Relaxed crystal structures

FeO (P4/nmm), relaxed in r2SCAN+rVV10:
{"group": "P4/nmm", "origin": 2, "cell": {"a": 2.955, "c": 4.355}, "sites": [["Fe", "2c", 0.25, 0.25, 0.2174], ["O", "2c", 0.25, 0.25, 0.727]]}

FeSe (Pnma), relaxed in r2SCAN+rVV10:
{"group": "Pnma", "cell": {"a": 6.181, "b": 3.561, "c": 6.092}, "sites": [["Fe", "4c", 0.013, 0.25, 0.1815], ["Se", "4c", 0.2142, 0.25, 0.5857]]}

FeS (R3m), relaxed in r2SCAN+rVV10:
{"group": "R3m", "cell": {"a": 10.013, "c": 3.356}, "sites": [["Fe", "9b", 0.9157, 0.0843, 0.477], ["S", "9b", 0.1133, 0.8867, -0.0047]]}

Fe2O2F (C2/c), relaxed in r2SCAN+rVV10:
{"group": "C2/c", "cell": {"a": 8.572, "b": 5.178, "c": 5.484, "beta": 120.08}, "sites": [["Fe", "8f", 0.119, 0.7186, 0.0517], ["O", "8f", 0.151, 0.6054, 0.73], ["F", "4e", 0, 0.9398, 0.25]]}

FeS (Imm2), relaxed in r2SCAN+rVV10:
{"group": "Imm2", "cell": {"a": 3.379, "b": 11.674, "c": 5.949}, "sites": [["Fe", "4d", 0, 0.1263, 0.05], ["Fe", "4d", 0, 0.3708, 0.9584], ["S", "2a", 0, 0, 0.3481], ["S", "2b", 0, 0.5, 0.3579], ["S", "4d", 0, 0.235, 0.6703]]}

FeO (Pnma), relaxed in r2SCAN+rVV10:
{"group": "Pnma", "cell": {"a": 5.382, "b": 2.872, "c": 4.859}, "sites": [["Fe", "4c", 0.0104, 0.25, 0.21], ["O", "4c", 0.2195, 0.25, 0.602]]}

Fe2O2F (C2/c), relaxed in r2SCAN:
{"group": "C2/c", "cell": {"a": 8.628, "b": 5.284, "c": 5.634, "beta": 122.51}, "sites": [["Fe", "8f", 0.105, 0.7021, 0.0557], ["O", "8f", 0.1569, 0.6158, 0.7581], ["F", "4e", 0, 0.9006, 0.25]]}
